Relaxed structures: NbRe on amorphous Al2O3

The learned potential PET-MAD made the oxide and the electrode by melting and quenching. DFT then relaxed the atoms toward forces of 0.1 eV/Å.

A periodic stack of oxide and electrode (Al58Nb37O87Re37), relaxed in r2SCAN:
219
Lattice="10.5 0 0 0 10.5 0 0 0 27.8564" pbc="T T T"
O 8.493 2.343 0.147
Al 2.088 6.147 0.223
Al 2.713 9.145 0.211
Al 1.229 2.894 0.426
O 8.646 5.639 0.448
O 0.398 6.563 0.445
O 8.426 8.261 0.467
O 4.064 10.132 0.484
Al 4.364 1.289 0.643
O 3.005 2.423 0.566
O 5.968 6.65 0.594
Al 8.158 10.115 0.57
O 0.728 1.243 1.22
O 10.255 3.749 1.174
Al 4.765 5.572 1.391
Al 7.031 7.776 1.417
O 1.641 8.9 1.512
Al 10.074 5.464 1.718
O 3.159 6.146 1.742
O 6.77 9.469 1.784
O 8.84 0.587 1.92
Al 8.903 2.416 1.931
O 5.314 1.438 2.148
O 7.479 3.326 2.573
Al -0.001 0.607 2.796
O 5.393 4.717 2.785
O 6.933 6.875 2.913
Al 6.073 0.012 2.982
O 0.824 5.874 2.979
Al 7.27 5.045 3.193
O 9.006 5.423 3.222
Al 1.457 9.078 3.186
Al 5.956 2.639 3.349
Al 2.476 6.224 3.365
O 9.979 2.185 3.49
O 10.186 9.39 3.514
O 1.682 0.299 3.652
O 2.329 7.839 4.11
O 5.366 9.28 4.091
O 6.76 1.164 4.165
Al 6.355 7.754 4.303
Al 10.238 5.848 4.408
O 3.019 5.022 4.515
O 4.74 3.022 4.626
Al 4.878 4.86 4.752
O 6.793 4.654 4.862
O 5.065 6.741 4.918
O 7.822 8.187 5.145
Al 10.197 2.755 5.156
Al 9.623 8.963 5.163
O 0.33 4.452 5.328
O 10.477 7.317 5.333
Al 1.84 0.509 5.411
O 3.646 0.671 5.676
Al 4.716 9.78 5.696
Al 7.416 1.104 5.86
O 8.602 2.606 5.909
Al 1.758 7.876 5.861
O 0.97 1.892 5.986
O 1.05 9.495 5.974
Al 2.046 4.62 6.055
O 8.711 10.296 6.093
Al 4.43 2.253 6.247
Al 7.346 3.831 6.323
O 3.705 8.539 6.51
O 6.228 10.21 6.504
O 6.254 2.405 6.649
O 4.798 5.034 6.648
O 2.34 6.367 6.621
Al 4.553 6.86 6.669
Al 7.512 8.98 6.757
O 8.084 5.103 7.318
O 6.19 7.525 7.393
O 8.717 8.06 7.706
Re 2.048 2.67 8.033
Al 7.663 6.649 8.197
Nb 4.007 4.222 8.322
Nb 3.32 9.472 8.644
Nb 9.609 4.651 8.77
Nb 1.886 6.04 8.786
Nb 0.031 8.251 8.781
Nb 9.812 1.649 9.152
Nb 5.337 7.822 9.437
Re 5.725 0.196 9.647
Re 3.731 1.738 9.734
Re 1.496 0.23 9.929
Nb 6.227 3.196 9.978
Nb 1.307 3.573 10.378
Re 4.448 5.527 10.417
Re 10.106 6.385 10.573
Re 7.441 6.194 10.725
Nb 2.341 7.95 10.68
Re 7.878 1.039 10.794
Re 8.606 3.754 10.895
Nb 9.685 9.279 11.037
Re 6.83 9.089 11.228
Re 10.37 1.596 11.625
Nb 4.108 9.842 11.585
Re 4.09 3.62 11.997
Re 2.623 1.494 12.055
Nb 2.209 5.762 12.202
Re 5.049 7.093 12.248
Nb 5.783 1.518 12.309
Re 1.351 9.799 12.619
Re 6.449 4.71 12.655
Nb 8.096 7.375 12.966
Nb 9.768 4.978 13.083
Re 0.436 7.474 13.056
Re 8.466 10.326 13.249
Nb 8.35 2.539 13.545
Nb 1.794 3.422 13.654
Re 5.82 9.168 13.659
Re 0.42 1.172 14.078
Re 4.049 5.264 14.251
Nb 3.162 8.073 14.266
Nb 3.441 0.542 14.48
Re 5.426 3.102 14.652
Re 5.942 6.786 14.81
Nb 6.572 0.719 15.04
Re 7.645 4.886 15.027
Re 1.469 5.917 15.025
Nb 0.416 9.137 15.208
Nb 8.076 8.817 15.54
Re 9.447 6.481 15.614
Nb 10.207 3.637 15.773
Re 9.236 0.842 15.964
Nb 2.908 3.818 16.211
Re 1.447 1.371 16.401
Nb 5.248 9.082 16.478
Re 7.49 2.672 16.612
Re 5.726 4.532 16.869
Nb 3.849 6.566 16.85
Re 2.779 9.695 16.872
Nb 4.545 1.706 17.084
Re 1.188 7.547 17.124
Re 7.049 6.978 17.18
Re 0.565 5.154 17.654
Re 0.167 9.934 17.874
Nb 7.511 10.443 17.884
Nb 8.456 4.745 18.023
Nb 9.764 1.887 18.391
Re 1.732 3.001 18.368
Nb 9.341 7.634 18.445
Nb 4.139 4.071 18.856
Re 5.017 10.374 18.878
Nb 2.999 7.977 19.017
Nb 2.312 0.452 19.07
Nb 6.378 2.335 19.109
Nb 5.83 7.945 19.224
O 8.827 3.625 19.947
Al 0.076 4.185 20.069
O 2.053 6.696 20.38
O 9.449 7.453 20.57
O 4.262 4.488 20.927
O 6.403 2.96 21.156
Al 0.497 6.895 21.21
O 6.69 8.292 21.252
Al 6.36 10.358 21.276
Al 3.204 5.786 21.359
Al 7.902 3.913 21.504
O 7.417 5.562 21.497
O 0.082 5.115 21.651
Al 8.067 7.127 21.685
Al 5.009 3.419 22.127
O 3.859 7.091 22.336
Al 5.275 8.074 22.376
O 4.882 9.775 22.396
O 7.251 0.626 22.567
O 1.002 7.599 22.721
O 2.449 5.099 22.8
O 3.946 2.128 22.875
O 8.629 3.199 22.895
Al 0.786 4.749 23.289
O 8.744 7.372 23.316
Al 4.097 0.39 23.429
O 6.168 7.244 23.597
Al 7.975 1.789 23.652
Al 2.476 6.779 23.697
O 5.457 4.052 23.752
O 0.953 3.111 23.982
O 2.407 0.587 24.078
Al 2.546 2.402 24.056
Al 10.309 7.468 24.188
Al 5.494 5.74 24.291
O 0.864 6.04 24.529
O 2.759 8.378 24.633
O 9.358 1.217 24.722
O 0.076 9.229 24.675
Al 7.606 7.502 24.761
O 5.023 0.598 24.897
O 3.895 6.176 24.907
Al 1.724 9.728 24.992
Al 5.213 2.424 25.111
O 7.599 9.328 25.078
O 6.97 2.183 25.155
Al 10.294 2.65 25.311
O 3.511 3.029 25.39
Al 9.18 10.068 25.389
O 6.671 6.123 25.606
O 9.19 7.297 25.758
Al 3.872 7.666 25.834
O 9.586 4.048 25.942
Al 6.114 10.008 25.872
O 5.258 8.565 26.123
O 0.789 2.046 26.668
O 1.771 9.975 26.754
Al 7.004 2.167 27.017
O 5.147 2.236 27.101
Al 3.554 3.537 27.126
O 7.041 3.979 27.135
Al 6.259 5.475 27.143
O 9.521 10.242 27.126
O 6.929 0.33 27.247
O 2.916 7.505 27.303
Al 0.537 0.498 27.511
Al 8.806 4.039 27.456
Al 9.4 7.056 27.463
O 2.014 4.461 27.555
O 4.61 4.867 27.613

A periodic stack of oxide and electrode (Al58Nb37O87Re37), relaxed in r2SCAN:
219
Lattice="10.5 0 0 0 10.5 0 0 0 27.444" pbc="T T T"
O 4.716 0.666 0.018
O 9.754 0.517 0.149
O 7.137 2.268 0.384
O 6.781 7.356 0.435
O 2.163 9.608 0.457
O 2.345 1.577 0.608
Al 2.095 7.646 0.826
Al 8.19 0.923 0.947
Al 0.317 9.743 0.883
O 3.968 7.654 0.993
Al 6.82 4.084 1.129
O 0.086 2.94 1.231
O 5.061 3.409 1.154
Al 1.292 4.483 1.438
O 0.513 8.146 1.701
O 2.018 6.18 1.877
Al 2.491 0.422 1.985
O 10.227 5.182 2.068
O 6.357 5.52 2.24
Al 7.087 7.115 2.197
Al 9.519 3.611 2.414
O 0.783 0.23 2.496
Al 3.998 3.167 2.54
O 8.514 0.653 2.613
O 7.795 3.667 2.562
O 2.482 3.994 2.68
Al 10.467 6.799 2.704
Al 4.26 8.023 2.692
O 3.544 1.536 3.044
O 8.685 7.225 3.031
O 5.998 8.338 3.019
O 3.5 9.587 3.032
Al 9.97 0.931 3.51
Al 2.464 5.552 3.598
Al 6.682 4.526 3.809
O 3.896 6.66 3.837
O 9.915 2.711 3.888
O 4.963 3.821 3.92
Al 4.032 0.348 4.225
O 1.015 6.436 4.157
O 5.806 0.418 4.634
Al 6.272 9.21 4.586
O 6.679 6.18 4.711
Al 8.388 6.87 4.843
O 9.08 5.257 4.879
O 7.251 3.247 5.102
O 9.92 0.319 5.216
Al 9.012 3.593 5.18
O 2.468 4.24 5.225
Al 5.052 6.679 5.222
O 7.768 8.684 5.211
Al 4.152 3.805 5.526
O 5.005 8.425 5.638
O 3.226 0.129 5.749
Al 6.448 1.789 5.757
O 9.833 7.649 5.787
Al 0.833 6.753 5.873
Al 9.264 9.303 5.898
O 4.759 2.295 6.272
O 4.706 5.304 6.253
O 2.193 7.742 6.379
O 10.052 3.083 6.517
Al 1.302 3.804 6.565
O 7.769 1.177 6.748
Al 3.26 9.098 6.703
Al 9.665 1.249 6.881
O 1.044 5.483 7.101
O 2.051 2.344 7.201
Al 3.503 1.27 7.263
O 9.487 9.884 7.533
Nb 4.966 5.774 8.216
Nb 5.637 8.478 8.158
Nb 2.409 6.834 8.435
Nb 7.909 0.522 8.851
Nb 1.33 1.388 9.114
Nb 9.404 3.457 9.084
Nb 9.681 8.465 9.133
Re 3.116 9.891 9.153
Re 5.315 3.714 9.614
Nb 7.555 5.898 9.714
Re 5.45 0.253 9.908
Re 0.288 5.92 9.872
Re 7.259 8.515 10.131
Re 3.49 2.191 10.321
Re 7.441 2.561 10.401
Nb 4.643 7.768 10.39
Re 3.247 5.234 10.473
Re 1.803 7.887 10.812
Nb 1.237 3.638 10.932
Re 0.335 10.063 10.874
Re 9.865 1.945 11.275
Re 9.514 7.472 11.608
Nb 8.217 10.222 11.742
Nb 9.075 4.78 11.819
Nb 2.998 10.239 11.819
Nb 5.872 4.473 12.006
Nb 5.293 1.674 12.212
Nb 5.611 9.42 12.431
Re 4.237 6.614 12.582
Nb 6.979 6.895 12.671
Nb 1.473 6.115 12.752
Re 1.551 1.603 12.909
Re 7.818 2.507 13.026
Nb 3.192 3.838 12.992
Nb 0.356 8.956 13.222
Re 3.059 8.461 13.728
Re 9.607 0.781 13.866
Nb 0.003 3.447 13.925
Re 8.055 8.756 14.096
Re 6.827 0.513 14.344
Re 7.616 4.636 14.318
Nb 9.619 6.46 14.343
Re 5.542 3.053 14.662
Nb 4.303 0.213 14.797
Re 5.473 8.146 14.864
Nb 4.575 5.546 14.979
Nb 1.578 10.434 15.128
Re 2.95 2.578 15.189
Re 1.363 7.668 15.431
Nb 1.549 4.929 15.667
Nb 8.204 2.217 15.927
Re 7.551 6.803 15.97
Nb 9.298 9.573 16.166
Re 9.465 4.567 16.414
Re 3.528 8.714 16.643
Re 6.524 9.562 16.735
Re 5.523 1.601 16.841
Nb 0.298 1.747 16.765
Re 6.742 4.384 16.898
Re 4.192 3.941 17.218
Re 10.126 7.191 17.174
Re 2.871 1.083 17.269
Re 2.555 6.496 17.489
Nb 5.438 6.722 17.485
Re 8.016 0.835 18.02
Re 1.694 3.657 18.002
Nb 1.217 9.272 17.972
Nb 7.855 8.106 18.52
Nb 4.617 10.012 18.532
Re 8.211 5.637 18.63
Nb 9.209 3.248 18.768
Nb 6.236 2.61 18.961
Nb 0.331 5.791 19.063
Al 1.658 1.199 19.413
Nb 3.316 4.934 19.372
O 1.284 9.988 19.983
O 7.522 8.305 20.52
O 4.957 1.875 20.585
O 7.265 0.441 20.844
O 4.71 9.565 20.774
O 9.749 3.035 20.875
O 2.018 1.917 21.049
Al 8.52 1.745 21.1
Al 7.317 6.557 21.108
Al 5.623 0.441 21.378
O 9.642 0.397 21.369
O 3.879 4.298 21.404
O 5.382 6.745 21.408
Al 8.357 9.578 21.375
Al 3.632 2.511 21.496
Al 0.502 9.813 21.531
Al 0.714 2.888 21.795
Al 4.37 8.169 21.827
O 9.869 8.473 21.816
O 6.922 4.701 21.962
Al 5.26 5.157 22.124
O 2.676 7.981 22.196
O 1.44 4.295 22.52
O 8.016 2.141 22.832
O 7.77 6.994 22.931
O 5.695 0.854 23.054
O 7.825 9.514 23.116
Al 7.923 3.896 23.178
O 1.075 10.031 23.234
O 3.656 2.552 23.281
O 0.427 2.24 23.438
Al 3.013 4.269 23.366
Al 9.134 8.06 23.391
O 5.156 8.483 23.488
Al 1.679 8.344 23.57
O 4.595 5.065 23.754
Al 7.523 0.679 23.855
O 9.401 4.559 23.883
Al 6.713 7.837 24.121
O 0.156 7.601 24.208
Al 0.467 3.854 24.263
Al 0.382 0.777 24.378
Al 4.805 1.614 24.414
O 9.186 0.364 24.834
O 7.157 4.045 24.768
O 2.047 4.631 24.822
Al 4.109 9.093 24.787
O 2.628 8.32 24.985
O 3.757 0.302 25.109
O 6.434 0.757 25.305
Al 5.554 4.771 25.285
O 8.064 8.308 25.331
O 6.32 6.519 25.367
O 4.935 2.986 25.705
Al 8.744 4.385 25.724
O 1.331 1.135 25.845
O 10.212 3.339 25.924
Al 0.16 7.274 25.96
O 9.352 6.103 26.15
O 5.157 8.726 26.176
Al 8.907 9.822 26.273
Al 2.59 5.268 26.362
O 4.325 5.642 26.502
Al 7.722 6.705 26.501
Al 5.967 10.215 26.648
Al 2.825 0.486 26.709
O 1.626 6.722 26.786
O 10.238 8.765 26.777
Al 0.85 2.438 27.135
O 7.501 4.865 27.125
Al 5.105 7.176 27.093
Al 5.413 2.279 27.277
O 1.922 4.014 27.333
O 7.501 10.04 27.44

A periodic stack of oxide and electrode (Al58Nb37O87Re37), relaxed in r2SCAN:
219
Lattice="10.5 0 0 0 10.5 0 0 0 27.8194" pbc="T T T"
O 8.535 8.342 0.015
O 8.285 1.891 0.116
O 5.993 0.197 0.21
O 0.608 0.845 0.158
Al 6.773 9.04 0.272
O 5.895 7.54 0.426
Al 6.615 6.002 0.716
Al 9.526 7.158 0.852
Al 9.784 1.623 0.984
Al 2.069 1.576 1.212
Al 3.489 6.215 1.197
O 5.023 5.177 1.264
Al 7.146 1.073 1.428
Al 1.934 8.863 1.419
O 6.073 2.388 1.798
O 8.157 6.339 1.759
O 0.515 7.71 1.784
O 3.132 2.915 1.857
O 7.297 9.76 1.936
Al 4.841 3.51 2.044
O 0.547 2.352 2.136
O 3.313 7.864 2.053
O 2.15 10.493 2.173
O 2.287 5.397 2.3
O 8.755 1.273 2.398
Al 1.099 6.483 3.082
Al 2.586 3.775 3.352
Al 9.916 1.919 3.511
Al 8.211 6.149 3.532
Al 7.097 9.271 3.565
O 4.381 4.042 3.704
O 10.027 5.878 3.673
Al 3.723 8.145 3.844
Al 2.03 0.416 3.92
O 5.416 8.948 3.988
O 7.022 4.907 4.097
O 0.236 0.445 4.241
O 7.534 7.647 4.181
O 2.662 2.029 4.273
O 1.933 7.488 4.284
O 9.314 3.295 4.377
O 1.567 4.512 4.641
O 3.081 9.707 4.633
O 4.668 6.678 4.741
O 7.929 10.335 4.841
Al 5.297 5.01 4.859
Al 10.306 4.591 5.023
O 5.621 1.712 5.288
Al 5.892 7.839 5.356
Al 9.645 10.026 5.387
Al 3.974 2.153 5.507
Al 7.721 4.054 5.59
O 9.937 8.257 5.635
O 8.932 5.429 5.948
Al 1.183 7.77 5.886
Al 7.001 0.985 6
O 3.71 3.812 6.221
O 8.013 2.444 6.401
O 6.185 4.672 6.427
Al 3.376 9.742 6.436
Al 2.043 4.475 6.456
O 0.325 3.528 6.576
O 4.868 8.797 6.623
O 3.396 0.975 6.734
O 1.498 6.214 6.687
Al 8.832 7.154 6.71
O 7.013 7.513 6.729
O 9.95 0.511 6.788
O 1.761 9.133 6.816
Al 9.598 2.204 7.285
O 6.955 10.433 7.437
Al 6.204 8.826 7.95
Nb 4.815 4.082 8.167
Nb 6.729 5.959 8.464
Nb 0.583 10.211 8.548
Nb 2.841 1.569 8.636
Re 1.021 3.394 8.664
Nb 1.43 6.344 8.82
Nb 9.353 5.382 9.05
Re 9.457 8.135 9.093
Nb 8.103 0.175 9.196
Nb 4.249 7.021 9.34
Nb 7.104 2.975 9.728
Re 9.69 2.323 9.91
Re 2.92 4.354 9.875
Re 1.831 8.653 10.211
Nb 4.138 9.954 10.309
Re 4.514 2.354 10.432
Nb 7.284 7.883 10.558
Nb 5.382 5.281 11.064
Re 6.498 0.264 11.179
Nb 0.591 4.548 11.221
Re 9.915 10.109 11.23
Nb 1.444 1.482 11.29
Re 8.281 4.707 11.322
Nb 10.375 7.402 11.377
Nb 2.819 6.639 11.64
Nb 8.465 1.727 12.128
Nb 6.024 3.035 12.515
Re 4.139 0.937 12.604
Nb 5.025 8.452 12.561
Nb 3.09 3.695 12.654
Nb 2.058 9.516 12.76
Re 6.74 6.47 12.95
Nb 8.242 8.797 13.052
Re 9.397 5.963 13.257
Nb 10.448 3.281 13.681
Re 1.519 5.809 13.715
Nb 10.227 0.345 13.865
Nb 6.583 0.385 13.952
Re 7.641 4.274 14.123
Re 2.131 1.496 14.271
Nb 4.666 5.584 14.361
Re 3.093 7.788 14.456
Re 0.137 7.969 14.552
Nb 3.966 10.19 15.03
Nb 4.912 2.501 15.055
Re 5.978 8.376 15.133
Re 2.158 3.868 15.237
Re 8.07 6.84 15.38
Nb 8.116 2.22 15.652
Nb 8.689 9.739 15.79
Re 9.97 4.914 15.931
Re 1.415 9.708 16
Re 0.219 1.656 16.248
Nb 1.969 6.37 16.442
Re 6.725 4.368 16.46
Nb 5.979 0.188 16.907
Re 2.936 1.923 16.898
Re 4.088 4.395 17.071
Re 5.64 6.666 17.074
Re 10.058 7.662 17.062
Re 3.763 8.391 17.116
Re 7.435 8.538 17.6
Re 1.412 4.039 17.732
Re 9.081 3.568 17.934
Re 8.104 6.049 17.932
Re 8.394 1.06 18.047
Nb 5.93 2.552 18.077
Re 10.479 10.107 18.083
Nb 2.876 10.496 18.483
Re 3.473 6.17 18.599
Re 1.581 8.195 18.612
Nb 0.626 2.005 18.973
Nb 0.065 5.878 18.958
Nb 6.068 5.095 19.233
Al 8.162 9.777 20.094
Al 7.887 2.091 20.362
O 6.372 3.147 20.388
O 2.567 0.158 20.533
O 1.656 8.224 20.684
O 9.783 9.448 20.846
O 3.448 6.161 20.94
O 9.747 6.245 20.925
Al 0.992 9.892 20.922
O 1.12 2.152 21.062
O 7.258 0.476 21.195
Al 8.34 5.118 21.183
O 6.611 5.73 21.18
Al 3.301 7.907 21.225
O 5.007 8.649 21.203
O 4.665 1.192 21.262
O 8.936 3.368 21.398
O 7.769 8.292 21.434
Al 2.868 1.649 21.458
O 3.51 3.412 21.514
Al 5.186 2.818 21.614
Al 6.281 7.425 21.58
Al 9.507 7.886 21.596
Al 5.657 10.327 21.726
Al 0.114 3.164 22.054
Al 2.845 4.944 22.078
O 1.025 4.751 22.415
O 0.967 10.017 22.74
O 8.521 5.582 23.009
O 2.991 7.91 22.997
O 10.487 7.572 23.093
O 2.893 1.302 23.231
O 5.472 2.724 23.345
Al 10.309 5.828 23.302
O 5.961 7.237 23.362
O 5.435 10.302 23.481
O 0.181 2.414 23.638
O 3.811 5.295 23.625
Al 1.407 8.503 23.797
Al 1.352 0.787 23.935
Al 4.233 7.024 23.93
Al 4.46 1.356 24.113
Al 7.227 6.169 24.127
Al 4.923 4.027 24.462
O 6.23 5.026 24.895
O 10.461 5.172 24.944
O 1.892 9.757 25.022
O 3.756 2.888 25.126
Al 5.466 9.482 25.091
Al 0.101 3.257 25.24
O 1.676 7.164 25.224
O 8.323 6.851 25.383
O 4.311 8.08 25.387
O 1.159 1.559 25.623
O 4.617 0.425 25.653
O 9.917 9.57 25.832
O 8.999 3.541 25.98
O 6.909 9.165 26.018
Al 8.563 8.549 26.062
Al 2.517 2.565 26.267
Al 8.965 5.375 26.271
Al 2.765 8.035 26.323
O 1.462 3.961 26.403
Al 1.246 5.787 26.357
Al 0.873 10.295 26.482
O 5.946 2.68 26.61
Al 7.535 3.183 26.973
Al 5.006 1.317 27.126
O 7.56 4.953 27.43
O 10.218 6.105 27.369
O 2.717 6.479 27.404
O 1.99 9.129 27.499
O 3.227 1.627 27.572

A periodic stack of oxide and electrode (Al58Nb37O87Re37), relaxed in r2SCAN:
219
Lattice="10.5 0 0 0 10.5 0 0 0 27.5195" pbc="T T T"
Al 7.768 7.053 0.203
O 8.36 0.514 0.317
O 5.995 6.612 0.332
O 5.437 3.236 0.35
Al 5.086 5.08 0.467
O 3.792 8.548 0.944
O 4.659 0.701 0.96
O 3.413 5.215 0.972
O 0.652 6.424 0.999
Al 2.107 7.624 0.981
O 7.047 8.749 1.015
Al 6.962 3.245 1.234
O 1.462 3.799 1.214
Al 2.993 10.222 1.161
Al 0.928 2.18 1.256
Al 5.395 8.034 1.469
O 1.508 9.225 1.708
O 8.467 6.954 1.948
Al 8.657 0.931 1.974
O 2.29 1.266 2.052
O 6.494 4.702 2.065
O 7.091 1.782 2.261
Al 2.176 5.042 2.305
O 10.084 1.929 2.423
Al 10.139 6.372 2.439
Al 5.595 0.796 2.46
O 2.538 6.812 2.596
Al 8.017 8.601 2.575
O 8.922 9.999 2.792
O 5.701 9.613 2.929
O 5.241 7.013 2.993
O 3.243 3.981 3.345
Al 2.963 2.233 3.448
O 0.605 5.168 3.425
Al 0.942 9.074 3.423
Al 6.488 5.791 3.456
O 10.204 7.763 3.553
O 4.612 1.611 3.652
Al 3.579 7.314 3.979
Al 0.114 1.515 4.086
O 7.526 8.251 4.301
O 2.455 8.703 4.27
O 7.986 5.72 4.522
O 0.481 10.368 4.481
O 1.637 2.213 4.646
Al 6.027 9.172 4.633
Al 3.97 4.47 4.92
O 5.637 5.027 4.877
Al 9.043 7.477 4.956
O 9.227 1.504 5.139
Al 1.149 5.368 5.118
O 2.897 5.897 5.077
O 4.629 8.325 5.284
O 6.327 0.264 5.383
Al 5.025 1.605 5.455
O 6.657 2.724 5.678
Al 7.192 4.453 5.658
O 3.854 2.961 5.778
O 10.357 6.459 5.785
Al 3.167 9.275 5.801
O 3.586 0.475 5.877
Al 7.676 1.317 5.94
O 9.645 8.809 6.103
Al 10.023 0.088 6.198
Al 2.391 1.778 6.437
O 0.905 4.356 6.576
O 0.96 0.742 7.03
O 8.326 4.565 7
Al 0.364 7.871 7.001
O 2.062 8.542 6.961
O 8.505 0.524 7.269
Al 9.957 5.296 7.284
Nb 1.686 4.065 8.606
Re 3.569 2.312 8.937
Nb 1.535 0.87 9.14
Nb 8.065 3.959 9.079
Re 1.981 8.322 9.076
Nb 8.111 0.934 9.219
Re 10.494 6.835 9.227
Re 5.06 0.154 9.73
Re 6.033 2.589 9.815
Re 4.311 4.697 10.056
Re 10.11 2.289 10.302
Nb 4.666 7.71 10.259
Re 8.39 7.158 10.488
Nb 10.007 9.629 10.457
Re 2.431 6.246 10.59
Re 7.015 9.295 10.561
Nb 10.436 4.809 10.781
Re 6.677 5.187 10.927
Nb 2.312 3.376 11.224
Re 2.528 9.402 11.159
Re 3.824 1.242 11.582
Re 8.017 3.233 11.816
Nb 0.432 7.498 11.857
Nb 6.674 0.944 12.004
Re 1.148 1.075 12.052
Re 6.196 7.217 12.314
Re 9.157 0.807 12.505
Re 5.355 3.229 12.462
Nb 4.191 5.479 12.681
Nb 5.087 9.485 12.73
Nb 8.823 5.681 12.86
Nb 8.36 8.589 12.957
Re 10.419 3.12 13.144
Nb 2.973 7.891 13.371
Re 0.363 9.595 13.532
Nb 1.492 5.257 13.566
Re 2.693 2.689 13.724
Re 2.684 0.025 13.839
Re 5.061 1.333 14.199
Re 6.727 5.021 14.254
Nb 7.559 2.561 14.506
Re 0.16 7.237 14.471
Nb 5.552 7.317 14.914
Nb 7.434 10.222 14.931
Nb 0.066 1.338 15.095
Nb 9.463 4.484 15.23
Nb 4.413 4.25 15.376
Re 8.208 6.915 15.587
Re 3.034 6.645 15.78
Nb 4.512 9.657 15.78
Nb 1.861 9.17 16.096
Nb 3.05 1.52 16.18
Nb 1.686 3.789 16.268
Nb 9.729 9.036 16.391
Re 0.513 6.23 16.708
Re 5.989 1.315 16.794
Re 7.185 3.613 16.944
Re 5.816 5.912 17.125
Re 6.995 8.693 17.144
Re 8.496 0.899 17.224
Re 9.831 3.164 17.368
Re 4.514 3.18 17.816
Re 4.301 8.106 17.799
Nb 0.564 0.567 18.09
Nb 8.686 6.406 18.102
Nb 3.233 5.498 18.24
Nb 1.419 7.895 18.447
Nb 3.371 0.061 18.588
Re 0.656 4.844 18.89
Nb 6.183 10.42 19.017
Nb 2.097 2.822 19.068
Nb 6.192 4.457 19.233
Nb 8.671 9.486 19.262
Nb 6.181 7.439 19.403
O 9.329 5.551 20.055
O 10.426 0.207 20.261
Al 10.229 7.117 20.562
O 7.381 3.465 20.733
Al 1.442 9.918 20.735
O 7.812 0.716 20.825
O 1.336 8.152 20.784
O 3.163 10.421 20.791
Al 3.865 1.571 21.111
Al 8.875 4.229 21.117
O 2.341 2.578 21.156
Al 9.44 1.232 21.284
Al 6.541 1.964 21.257
O 9.054 8.312 21.275
O 10.01 2.894 21.413
O 4.971 2.982 21.41
Al 1.116 3.851 21.531
O 6.154 7.763 21.512
O 0.678 6.046 21.745
Al 2.164 7.099 22.125
Al 4.574 4.387 22.328
O 3.517 5.79 22.253
O 3.593 8.214 22.335
Al 7.647 8.313 22.289
O 5.999 5.386 22.641
Al 4.915 7.021 22.595
O 1.482 10.218 22.572
O 8.956 5.029 22.694
Al 3.257 9.884 22.776
O 4.074 0.963 22.898
O 9.438 0.727 23.043
O 6.681 1.788 23.168
O 1.015 4.218 23.336
Al 0.086 5.811 23.438
Al 7.533 5.538 23.503
O 7.085 9.494 23.537
O 7.834 7.225 23.685
Al 0.513 0.455 23.809
Al 7.812 0.571 23.804
O 1.291 7.3 23.775
Al 5.057 1.987 23.942
O 4.616 3.707 23.991
O 5.327 6.991 24.45
O 3.243 9.359 24.575
O 1.253 1.858 24.674
Al 0.631 3.541 24.902
Al 5.258 5.173 24.934
Al 6.757 8.153 24.864
O 7.072 4.864 25.115
O 9.907 5.655 25.068
Al 1.696 8.458 25.084
O 0.737 9.98 25.263
O 9.482 3.073 25.414
O 8.078 0.604 25.528
O 4.863 1.267 25.578
Al 4.271 10.044 25.805
O 5.854 9.353 26.039
Al 8.587 4.504 26.063
Al 1.578 0.976 26.198
O 1.293 4.628 26.205
O 4.298 4.901 26.332
O 7.977 8.157 26.264
Al 8.983 1.764 26.623
O 1.56 7.525 26.6
Al 0.273 6.11 26.688
Al 7.478 9.805 26.845
O 2.811 2.452 26.907
O 2.845 10.417 26.891
Al 4.46 1.95 27.191
Al 2.657 4.209 27.203
O 0.258 1.513 27.279
O 8.95 5.781 27.253
O 8.153 3.198 27.457
